Relaxed structures: Im-3m Li(110) on P4/mmm MnAl(101)

9 cells of Li(110) on 3 of MnAl(101), with [1-12] along [010]; the film is strained by −0.5% and −1.6% in the plane and +0.7% along its normal. The learned potential PET-MAD placed the film on the substrate, for up to three pairs of terminations. DFT then relaxed up to 6 Å on each side of the interface, with the rest of the substrate held and the rest of the film rigid, and the same atoms of each slab alone.

The interface (Al36Li45Mn36), relaxed in r2SCAN+rVV10:
117
Lattice="8.371 0 0 0 8.9842 0 0 0 38.4" pbc="T T F"
Mn 0 0.318 7.661
Mn 2.79 0.318 7.661
Mn 5.581 0.318 7.661
Al 1.395 2.564 7.661
Al 4.186 2.564 7.661
Al 6.976 2.564 7.661
Mn 0 4.81 7.661
Mn 2.79 4.81 7.661
Mn 5.581 4.81 7.661
Al 1.395 7.056 7.661
Al 4.186 7.056 7.661
Al 6.976 7.056 7.661
Mn 0 2.051 9.848
Mn 2.79 2.051 9.848
Mn 5.581 2.051 9.848
Al 1.395 4.297 9.848
Al 4.186 4.297 9.848
Al 6.976 4.297 9.848
Mn 0 6.543 9.848
Mn 2.79 6.543 9.848
Mn 5.581 6.543 9.848
Al 1.395 8.789 9.848
Al 4.186 8.789 9.848
Al 6.976 8.789 9.848
Al 1.395 1.538 12.035
Al 4.186 1.538 12.035
Al 6.976 1.538 12.035
Mn 0 3.784 12.035
Mn 2.79 3.784 12.035
Mn 5.581 3.784 12.035
Al 1.395 6.03 12.035
Al 4.186 6.03 12.035
Al 6.976 6.03 12.035
Mn 0 8.276 12.035
Mn 2.79 8.276 12.035
Mn 5.581 8.276 12.035
Mn 0 1.002 14.222
Mn 2.792 1 14.22
Mn 5.583 1.001 14.216
Al 1.396 3.244 14.239
Al 4.185 3.246 14.235
Al 6.979 3.245 14.233
Mn 0.003 5.493 14.218
Mn 2.791 5.495 14.22
Mn 5.581 5.494 14.222
Al 1.397 7.737 14.235
Al 4.188 7.736 14.238
Al 6.975 7.736 14.239
Al 1.389 0.487 16.402
Al 4.196 0.488 16.403
Al 6.975 0.485 16.411
Mn 0 2.731 16.434
Mn 2.791 2.718 16.428
Mn 5.59 2.726 16.417
Al 1.402 4.978 16.41
Al 4.176 4.979 16.405
Al 6.979 4.981 16.399
Mn 0.006 7.21 16.423
Mn 2.798 7.225 16.43
Mn 5.58 7.215 16.439
Mn 5.57 4.434 18.545
Al 4.218 2.194 18.637
Mn 2.779 4.407 18.603
Mn 8.37 4.472 18.607
Mn 5.577 8.935 18.622
Mn 8.357 8.896 18.57
Mn 2.789 8.965 18.569
Al 1.374 2.18 18.668
Al 7.002 2.206 18.693
Al 1.444 6.696 18.669
Al 4.186 6.685 18.702
Al 6.974 6.671 18.652
Li 0.265 0.544 21.049
Li 5.682 1.521 21.006
Li 2.89 2.455 20.981
Li 0.204 3.435 21.028
Li 5.932 4.558 21.046
Li 3.007 5.484 21.033
Li 0.117 6.476 21.002
Li 5.735 7.481 21.006
Li 3.054 8.419 21.055
Li 4.449 3.413 23.486
Li 1.651 4.371 23.522
Li 1.659 7.369 23.534
Li 7.231 8.386 23.505
Li 4.451 0.402 23.551
Li 1.68 1.384 23.573
Li 7.244 2.386 23.551
Li 7.261 5.39 23.572
Li 4.474 6.395 23.57
Li 0.335 0.322 25.96
Li 5.915 1.32 25.96
Li 3.125 2.318 25.96
Li 0.335 3.316 25.96
Li 5.915 4.315 25.96
Li 3.125 5.313 25.96
Li 0.335 6.311 25.96
Li 5.915 7.309 25.96
Li 3.125 8.308 25.96
Li 4.527 0.316 28.388
Li 1.737 1.314 28.388
Li 7.317 2.313 28.388
Li 4.527 3.311 28.388
Li 1.737 4.309 28.388
Li 7.317 5.307 28.388
Li 4.527 6.305 28.388
Li 1.737 7.304 28.388
Li 7.317 8.302 28.388
Li 0.336 0.322 30.762
Li 5.916 1.32 30.762
Li 3.126 2.318 30.762
Li 0.336 3.317 30.762
Li 5.916 4.315 30.762
Li 3.126 5.313 30.762
Li 0.336 6.311 30.762
Li 5.916 7.31 30.762
Li 3.126 8.308 30.762

The strained slab of Im-3m Li(110) alone (Li45), relaxed in r2SCAN+rVV10:
45
Lattice="8.371 0 0 0 8.9842 0 0 0 23.04" pbc="T T F"
Li 1.111 0.502 6.722
Li 6.692 1.501 6.722
Li 3.902 2.499 6.722
Li 1.111 3.497 6.722
Li 6.692 4.495 6.722
Li 3.902 5.494 6.722
Li 1.111 6.492 6.722
Li 6.692 7.49 6.722
Li 3.902 8.489 6.722
Li 5.301 0.499 9.094
Li 2.511 1.497 9.094
Li 8.092 2.495 9.094
Li 5.301 3.493 9.094
Li 2.511 4.492 9.094
Li 8.092 5.49 9.094
Li 5.301 6.488 9.094
Li 2.511 7.486 9.094
Li 8.092 8.485 9.094
Li 1.111 0.501 11.517
Li 6.692 1.499 11.517
Li 3.901 2.497 11.517
Li 1.111 3.495 11.517
Li 6.692 4.494 11.517
Li 3.901 5.492 11.517
Li 1.111 6.49 11.517
Li 6.692 7.488 11.517
Li 3.901 8.487 11.517
Li 5.304 0.495 13.944
Li 2.513 1.493 13.944
Li 8.094 2.492 13.944
Li 5.304 3.49 13.944
Li 2.513 4.488 13.944
Li 8.094 5.486 13.944
Li 5.304 6.485 13.944
Li 2.513 7.483 13.944
Li 8.094 8.481 13.944
Li 1.112 0.501 16.318
Li 6.693 1.499 16.318
Li 3.902 2.498 16.318
Li 1.112 3.496 16.318
Li 6.693 4.494 16.318
Li 3.902 5.492 16.318
Li 1.112 6.491 16.318
Li 6.693 7.489 16.318
Li 3.902 8.487 16.318
